Relaxed structures: Fm-3m MgO(100) on Ibam Ba2ZnAs2(010)

5 cells of MgO(100) on 1 of Ba2ZnAs2(010), with [031] along [001]; the film is strained by +4.0% and −1.1% in the plane and −0.5% along its normal. The learned potential PET-MAD placed the film on the substrate, for up to three pairs of terminations. DFT then relaxed up to 6 Å on each side of the interface, with the rest of the substrate held and the rest of the film rigid, and the same atoms of each slab alone.

The strained slab of Fm-3m MgO(100) alone (45 Mg and 45 O atoms), relaxed in r2SCAN+rVV10:
90
Lattice="6.543 0 0 0 6.8807 0 0 0 30.24" pbc="T T F"
Mg 2.959 0.685 6.805
O 0.996 1.373 6.762
Mg 5.576 2.062 6.805
O 3.613 2.75 6.762
Mg 1.65 3.438 6.805
O 6.23 4.126 6.762
Mg 4.268 4.814 6.805
O 2.305 5.502 6.762
Mg 0.342 6.19 6.805
O 4.922 6.878 6.762
O 2.959 0.685 8.874
Mg 0.996 1.373 8.866
O 5.576 2.062 8.874
Mg 3.613 2.75 8.866
O 1.651 3.438 8.874
Mg 6.231 4.126 8.866
O 4.268 4.814 8.874
Mg 2.305 5.502 8.866
O 0.342 6.19 8.874
Mg 4.922 6.878 8.866
Mg 2.959 0.685 10.956
O 0.996 1.374 10.955
Mg 5.577 2.062 10.956
O 3.614 2.75 10.955
Mg 1.651 3.438 10.956
O 6.231 4.126 10.955
Mg 4.268 4.814 10.956
O 2.305 5.502 10.955
Mg 0.342 6.19 10.956
O 4.922 6.878 10.955
O 2.96 0.686 13.039
Mg 0.997 1.374 13.039
O 5.577 2.062 13.039
Mg 3.614 2.75 13.039
O 1.651 3.438 13.039
Mg 6.231 4.126 13.039
O 4.268 4.814 13.039
Mg 2.305 5.502 13.039
O 0.342 6.19 13.039
Mg 4.922 6.878 13.039
Mg 2.96 0.686 15.12
O 0.997 1.374 15.12
Mg 5.577 2.062 15.12
O 3.614 2.75 15.12
Mg 1.651 3.438 15.12
O 6.231 4.126 15.12
Mg 4.268 4.814 15.12
O 2.305 5.502 15.12
Mg 0.342 6.19 15.12
O 4.922 6.878 15.12
O 2.96 0.686 17.201
Mg 0.997 1.374 17.201
O 5.577 2.062 17.201
Mg 3.614 2.75 17.201
O 1.651 3.438 17.201
Mg 6.231 4.126 17.201
O 4.268 4.814 17.201
Mg 2.305 5.502 17.201
O 0.342 6.19 17.201
Mg 4.922 6.878 17.201
Mg 2.957 0.684 19.285
O 0.994 1.373 19.269
Mg 5.574 2.06 19.285
O 3.612 2.749 19.269
Mg 1.649 3.436 19.285
O 6.229 4.125 19.269
Mg 4.266 4.813 19.285
O 2.303 5.501 19.269
Mg 0.34 6.189 19.285
O 4.92 6.878 19.269
O 2.956 0.684 21.347
O 5.573 2.06 21.347
O 1.647 3.436 21.347
O 4.264 4.812 21.347
O 0.339 6.188 21.347
Mg 0.994 1.375 21.365
Mg 3.611 2.751 21.365
Mg 6.228 4.127 21.365
Mg 2.303 5.503 21.365
Mg 4.92 6.88 21.365
Mg 2.956 0.684 23.437
Mg 5.574 2.06 23.437
Mg 1.648 3.437 23.437
Mg 4.265 4.813 23.437
Mg 0.339 6.189 23.437
O 0.994 1.372 23.458
O 3.611 2.748 23.458
O 6.228 4.124 23.458
O 2.302 5.5 23.458
O 4.919 6.876 23.458
